Relaxed surfaces of FeAs3O9 (Cc)

Miller indices refer to the conventional cell with roughly a = 14.0 Å, b = 6.8 Å, c = 10.0 Å, beta = 127.1°. A slab's termination, or an adsorbate's site, needn't be the most stable one. Unless it was free, the lattice is the bulk crystal's, which may come from another functional.

A (111) slab (18 As, 6 Fe and 54 O atoms, net moment 2 μB), relaxed in r2SCAN+U with the first 29 atoms held:
78
Lattice="7.6153 0 0 2.3652 11.6379 0 0 0 27.0397" pbc="T T F"
O 6.636 1.497 11.172
O 3.947 5.46 11.281
O 1.041 3.732 11.517
O 4.03 10.637 11.896
O 4.19 0.743 12.407
As 5.827 0.885 12.467
As 8.923 7.458 12.662
O 8.898 10.973 12.8
O 1.585 1.424 12.89
As 1.762 3.056 12.949
O 2.044 6.032 12.991
O 4.884 7.302 13.074
Fe 3.967 5.524 13.27
O 2.372 8.655 13.332
O 3.236 3.651 13.376
O 5.749 4.558 13.361
O 6.167 9.812 13.424
Fe 5.054 11.487 13.4
O 7.55 7.435 13.748
As 6 8.231 13.845
O 6.256 1.784 13.9
O 8.243 3.686 14.099
As 2.086 10.172 14.12
As 6.534 3.464 14.309
O 3.563 10.763 14.542
O 3.26 0.715 15.144
O 3.677 5.971 15.209
O 8.603 9.934 15.318
O 5.697 8.205 15.554
O 3.529 3.467 7.161
O 4.263 8.977 7.351
O 1.912 7.678 8.361
As 4.208 2.997 8.533
As 3.529 8.064 8.456
O 5.123 1.595 8.648
As 6.948 10.042 8.615
O 4.347 6.517 8.721
O 6.954 8.364 8.819
O 7.898 2.598 9.029
O 8.399 10.749 9.13
Fe 6.833 0.959 9.336
O 5.331 4.123 9.311
O 1.332 5.174 9.264
O 3.269 11.56 9.359
Fe 8.124 6.979 9.485
O 2.947 2.886 9.831
As 1.358 3.604 9.79
O 5.823 10.679 9.864
As 5.037 5.657 10.052
O 3.735 8.81 10.058
As 4.15 10.488 10.265
O 6.561 6.198 10.411
O 8.582 7.914 11.118
O 6.263 3.465 15.918
O 1.234 5.213 16.593
As 2.889 5.406 16.561
As 3.618 0.372 16.73
O 3.634 3.89 16.871
O 6.28 5.963 17.113
As 6.344 7.613 17.084
O 6.801 10.629 17.132
O 2.758 9.019 17.22
Fe 8.673 9.966 17.22
Fe 7.261 4.256 17.332
O 4.61 1.599 17.413
O 0.761 2.61 17.515
O 7.832 8.212 17.497
O 2.157 0.214 17.662
O 7.063 0.063 17.772
O 3.324 6.348 17.941
As 0.719 1.074 18.141
O 5.203 8.284 18.176
As 4.317 3.102 18.301
As 3.452 8.06 18.41
O 5.88 3.654 18.569
O 3.259 2.935 19.504
O 0.797 1.129 19.865
O 3.049 8.269 19.942

A (010) slab (24 As, 8 Fe and 72 O atoms), relaxed in r2SCAN+U with the first 74 atoms held:
104
Lattice="9.7963 0 0 1.5186 10.8806 0 0 0 32.4579" pbc="T T F"
O 9.931 4.385 11.389
O 0.767 1.367 11.535
As 5.882 8.037 11.503
As 3.612 3.987 11.726
O 7.623 3.03 11.805
O 7.991 0.178 11.902
As 6.93 1.436 11.899
O 7.06 6.992 12.235
O 2.643 5.177 12.317
O 4.671 8.271 12.746
Fe 0.005 0 12.764
O 3.912 2.831 12.999
Fe 0.764 5.44 12.98
O 3.402 10.618 13.428
O 6.301 1.552 13.51
O 9.243 1.638 13.783
O 8.75 5.619 13.842
As 7.689 6.877 13.846
O 8.382 8.471 13.939
As 4.371 9.428 14.019
As 5.123 2.596 14.242
O 1.526 6.807 14.21
O 0.989 3.965 14.355
O 10.69 9.826 14.356
O 5.887 3.965 14.746
O 5.792 9.826 14.745
As 10.021 2.596 14.859
O 6.424 6.807 14.891
As 9.269 9.428 15.083
O 3.484 8.471 15.162
O 4.345 1.638 15.318
O 3.852 5.619 15.259
As 2.791 6.877 15.255
O 1.403 1.552 15.591
O 8.301 10.618 15.674
O 8.81 2.831 16.103
Fe 5.662 5.44 16.121
Fe 4.903 0 16.337
O 9.569 8.271 16.355
O 7.541 5.177 16.784
O 2.162 6.992 16.866
O 5.104 7.079 17.14
O 3.092 0.178 17.199
As 2.032 1.436 17.203
O 2.725 3.03 17.296
As 8.51 3.987 17.375
O 5.665 1.367 17.567
As 10.78 8.037 17.598
O 5.033 4.385 17.713
O 6.647 9.405 17.711
O 9.931 4.385 18.102
O 1.749 9.405 18.103
O 0.767 1.367 18.248
As 5.882 8.037 18.216
As 3.612 3.987 18.439
O 7.623 3.03 18.518
O 7.991 0.178 18.615
As 6.93 1.436 18.612
O 10.002 7.079 18.675
O 7.06 6.992 18.948
O 2.643 5.177 19.03
Fe 0.005 0 19.477
O 4.671 8.271 19.459
O 3.912 2.831 19.712
Fe 0.764 5.44 19.694
O 3.402 10.618 20.141
O 6.301 1.552 20.223
O 8.75 5.619 20.556
As 7.689 6.877 20.559
O 8.382 8.471 20.653
As 4.371 9.428 20.732
O 1.526 6.807 20.923
As 5.123 2.596 20.955
O 10.69 9.826 21.069
O 9.674 2.137 6.816
As 0.46 2.687 8.238
O 0.989 4.231 8.381
O 1.561 1.474 8.879
O 8.951 2.494 9.5
O 7.768 4.926 9.763
Fe 6.012 5.493 9.968
O 5.121 7.098 10.346
As 2.127 1.324 10.53
O 2.781 3.016 10.591
As 8.619 3.755 10.594
O 3.143 0.097 10.69
O 5.765 1.439 10.775
O 6.713 9.352 11.114
O 5.096 4.402 11.174
O 5.953 3.912 21.344
O 5.855 9.842 21.284
O 6.524 6.879 21.683
O 3.902 5.537 21.767
As 2.886 6.764 21.928
O 3.54 8.457 21.867
As 9.379 9.195 21.863
O 4.362 1.658 22.112
Fe 5.252 0.053 22.49
O 8.527 10.366 22.694
O 9.711 7.934 22.957
O 2.32 6.914 23.579
O 1.748 9.67 24.077
As 1.219 8.127 24.22
O 10.434 7.577 25.642

A (111) slab (18 As, 6 Fe and 54 O atoms), relaxed in r2SCAN+U with the first 29 atoms held:
78
Lattice="7.6153 0 0 2.3652 11.6379 0 0 0 27.0397" pbc="T T F"
O 6.636 1.497 11.172
O 3.947 5.46 11.281
O 1.041 3.732 11.517
O 4.03 10.637 11.896
O 4.19 0.743 12.407
As 5.827 0.885 12.467
As 8.923 7.458 12.662
O 8.898 10.973 12.8
O 1.585 1.424 12.89
As 1.762 3.056 12.949
O 2.044 6.032 12.991
O 4.884 7.302 13.074
Fe 3.967 5.524 13.27
O 2.372 8.655 13.332
O 3.236 3.651 13.376
O 5.749 4.558 13.361
O 6.167 9.812 13.424
Fe 5.054 11.487 13.4
O 7.55 7.435 13.748
As 6 8.231 13.845
O 6.256 1.784 13.9
O 8.243 3.686 14.099
As 2.086 10.172 14.12
As 6.534 3.464 14.309
O 3.563 10.763 14.542
O 3.26 0.715 15.144
O 3.677 5.971 15.209
O 8.603 9.934 15.318
O 5.697 8.205 15.554
O 3.528 3.496 7.168
O 6.281 10.442 7.16
O 4.259 8.954 7.299
O 1.937 7.695 8.374
As 4.205 3.004 8.532
As 3.558 8.056 8.461
O 5.116 1.603 8.659
O 4.384 6.524 8.726
As 6.942 10.022 8.68
O 6.927 8.364 8.854
O 7.892 2.599 9.032
O 8.394 10.767 9.024
Fe 6.825 0.955 9.325
O 5.335 4.122 9.318
O 1.331 5.179 9.265
O 3.283 11.562 9.354
Fe 8.13 6.98 9.489
O 2.942 2.891 9.832
As 1.354 3.605 9.789
O 5.86 10.679 9.908
O 3.792 8.821 10.039
As 5.055 5.65 10.067
As 4.171 10.507 10.268
O 6.578 6.179 10.437
O 8.597 7.919 11.116
O 6.261 3.471 15.917
O 1.243 5.194 16.601
As 2.897 5.4 16.563
As 3.615 0.369 16.734
O 3.651 3.888 16.869
O 6.279 5.966 17.115
As 6.344 7.617 17.084
O 6.807 10.624 17.124
O 2.754 8.983 17.159
Fe 8.675 9.965 17.215
Fe 7.258 4.261 17.329
O 4.622 1.593 17.411
O 0.728 2.562 17.466
O 7.83 8.211 17.507
O 2.161 0.197 17.671
O 9.444 11.634 17.789
O 3.326 6.34 17.948
As 0.714 1.063 18.233
O 5.198 8.283 18.176
As 4.33 3.096 18.299
As 3.444 8.065 18.38
O 5.897 3.645 18.574
O 3.276 2.934 19.5
O 3.024 8.313 19.904

A (110) slab (12 As, 4 Fe and 36 O atoms), relaxed in r2SCAN+U with the first 18 atoms held:
52
Lattice="7.6153 0 0 -2.2912 8.2232 0 0 0 25.4674" pbc="T T F"
As 5.045 4.085 10.821
Fe 0.398 5.583 10.839
O 1.041 1.667 11.104
O -0.706 7.206 11.167
O -1.093 4.392 11.479
O 3.947 3.289 11.747
As 1.762 0.375 12.02
O 3.965 7.024 12.224
O 3.236 0.685 12.684
O 0.969 5.482 12.783
O 5.749 1.482 13.116
O 0.627 0.36 13.331
As 6.534 0.063 13.405
Fe 3.967 2.368 13.511
O 2.044 2.948 13.518
As 1.308 4.351 13.931
O 4.884 4.013 14.214
O 4.03 7.497 14.825
O 0.689 7.579 7.074
O 3.483 3.65 7.211
O 5.177 1.352 7.526
O 5.52 7.497 7.497
As -0.552 6.941 7.859
Fe 6.804 0.727 8.206
As 4.213 2.585 8.158
O 0.446 2.089 8.47
O -0.506 5.694 8.92
O 3.032 1.801 9.269
O 5.361 3.196 9.352
As 1.507 2.533 9.687
O 6.426 0.049 9.891
O 1.552 4.132 10.029
O 4.315 5.509 10.049
O 1.865 6.818 10.319
As 3.477 6.916 10.599
O -0.091 3.755 14.804
O 2.366 5.077 15.075
O 3.638 1.659 15.241
As 5.973 4.318 15.433
O -1.422 5.919 15.818
O 1.518 7.333 15.914
As 3.104 0.599 16.404
Fe 5.095 7.442 16.469
O 1.483 0.349 16.623
As 2.164 5.873 16.669
O 5.588 3.41 16.829
O 6.507 0.835 16.986
O 3.74 6.214 17.14
O 1.153 5.088 17.631
O 3.902 1.224 17.809
As 5.585 1.916 17.855
O 5.869 2.344 19.363

A (133) slab (42 As, 14 Fe and 126 O atoms, net moment 1.7 μB), relaxed in r2SCAN+U with the first 104 atoms held:
182
Lattice="11.8758 0 0 3.5309 19.0307 0 0 0 28.6386" pbc="T T F"
O 4.62 3.942 11.268
O 9.143 13.336 11.305
O 11.659 14.76 11.321
O 12.32 12.09 11.43
As 3.556 10.483 11.462
O 8.785 10.622 11.47
O 14.375 13.945 11.501
O 4.429 9.094 11.593
O 6.525 12.197 11.609
Fe 9.734 15.251 11.627
O 5.242 16.815 11.577
As 6.876 16.95 11.668
As 11.1 18.302 11.668
As 0.511 0.998 11.843
O 6.398 7.301 11.819
Fe 3.918 15.342 11.78
O 7.753 15.564 11.803
O 9.849 17.25 11.776
As 12.792 13.709 11.881
O 2.347 6.338 12.029
O 11.631 7.911 12.018
As 8.227 12.171 12.022
O 14.539 18.981 11.956
O 11.921 2.551 12.118
O 9.71 4.74 12.07
O 12.485 17.374 12.151
O 4.095 1.599 12.888
O 6.611 3.023 12.904
O 3.103 11.235 12.851
O 7.273 0.352 13.013
As 13.915 17.776 13.046
O 9.328 2.208 13.085
O 7.268 17.915 13.053
O 1.478 0.459 13.192
Fe 4.687 3.513 13.21
O 12.07 5.077 13.161
O 14.788 16.387 13.176
As 1.829 5.212 13.251
As 6.052 6.564 13.251
Fe 10.747 3.605 13.363
O 2.706 3.826 13.386
O 4.802 5.512 13.359
As 10.87 8.291 13.426
O 4.881 14.594 13.402
As 7.744 1.971 13.464
O 9.492 7.243 13.539
As 3.179 0.434 13.605
O 12.706 13.631 13.612
O 10.115 15.204 13.601
O 7.438 5.637 13.735
O 10.405 9.844 13.701
O 8.193 12.032 13.653
O 13.462 18.528 14.434
O 2.579 8.892 14.471
O 5.095 10.316 14.487
As 8.867 6.038 14.629
O 2.22 6.178 14.636
O 5.756 7.645 14.596
O 7.811 9.5 14.668
O 10.554 12.37 14.744
O 9.74 4.649 14.759
O 11.837 7.752 14.775
Fe 3.17 10.806 14.793
As 12.188 12.505 14.834
As 4.535 13.857 14.834
Fe 9.23 10.897 14.946
O 3.285 12.805 14.942
O 11.709 2.857 14.985
As 6.228 9.264 15.047
O 13.065 11.119 14.969
As 9.353 15.584 15.009
O 7.975 14.536 15.122
O 3.146 0.295 15.236
O 7.659 1.893 15.195
O 5.067 3.467 15.184
As 1.662 7.726 15.188
O 5.921 12.93 15.318
O 8.888 17.137 15.284
O 8.415 6.79 16.017
O 12.938 16.185 16.054
O 3.578 17.608 16.07
As 7.351 13.331 16.212
O 12.579 13.47 16.22
O 4.239 14.938 16.179
O 5.506 0.632 16.327
O 8.224 11.942 16.342
O 6.294 16.793 16.251
As 7.14 0.767 16.417
As 11.363 2.12 16.417
O 10.32 15.045 16.358
Fe 13.529 18.099 16.376
O 10.113 1.067 16.525
Fe 7.713 18.19 16.529
As 4.306 3.847 16.592
O 10.193 10.15 16.568
As 4.711 16.557 16.63
O 11.548 18.412 16.553
O 2.927 2.799 16.705
O 1.629 7.588 16.819
O 6.142 9.186 16.778
O 3.55 10.759 16.767
As 12.021 15.019 16.771
O 0.873 1.192 16.901
O 3.841 5.399 16.867
O 2.967 5.077 7.186
O 8.142 5.303 7.446
O 8.462 1.546 8.017
As 9.972 2.435 7.979
O 1.33 2.906 8.115
O 2.613 0.059 8.16
O 7.504 16.591 8.174
As 2.566 4.017 8.313
O 11.109 1.158 8.431
O 8.899 19.026 8.419
Fe 1.091 1.098 8.602
As 7.198 5.673 8.691
O 13.029 12 8.732
As 7.458 18.126 8.663
Fe 6.97 0.865 8.837
O 5.742 4.65 8.774
O 6.434 12.573 8.848
O 3.83 2.886 8.888
O 6.525 7.183 8.915
O 9.92 3.303 9.707
O 13.034 7.41 9.699
As 5.187 3.42 9.825
O 10.618 6.06 9.799
O 2.112 4.797 9.863
O 3.903 6.956 9.87
As 8.346 9.785 9.931
O 11.468 9.891 9.911
O 6.32 2.221 9.968
As 12.68 11.057 9.979
O 9.239 8.355 10.074
O 6.677 9.553 10.064
O 7.944 5.219 10.226
Fe 11.192 7.932 10.152
As 5.597 12.758 10.203
O 11.489 18.983 10.229
As 2.381 6.461 10.281
Fe 5.501 8.036 10.304
O 4.25 11.61 10.337
As 9.65 4.837 10.412
O 1.349 0.708 10.463
O 7.379 18.117 10.486
O 2.125 10.04 10.597
O 4.964 14.269 10.59
O 7.8 4.409 17.427
O 6.999 14.08 17.635
O 10.996 3.271 17.654
O 3.223 0.174 17.849
O 7.509 1.712 17.82
Fe 8.425 6.16 17.823
As 10.105 9.091 17.821
As 2.317 1.605 17.872
O 5.271 3.309 17.929
O 1.189 5.106 17.922
O 10.326 5.873 18.047
Fe 2.592 6.48 18.013
O 5.847 11.813 18.016
As 5.715 8.151 18.137
O 4.106 7.793 18.157
O 8.756 8.266 18.186
As 2.861 11.269 18.193
O 6.648 6.782 18.312
O 4.406 16.588 18.319
As 6.981 3.299 18.407
O 13.443 10.066 18.36
O 14.246 12.79 18.418
O 12.028 15.064 18.392
As 11.526 4.744 18.477
O 11.28 8.792 18.945
O 1.954 2.268 19.288
O 6.159 9.286 19.352
O 1.743 7.451 19.471
O 3.892 10.68 19.5
As 5.625 11.005 19.496
As 13.037 9.005 19.67
O 7.139 3.411 19.993
O 11.414 4.452 20.11
O 6.268 11.595 20.843
O 12.827 9.63 21.121
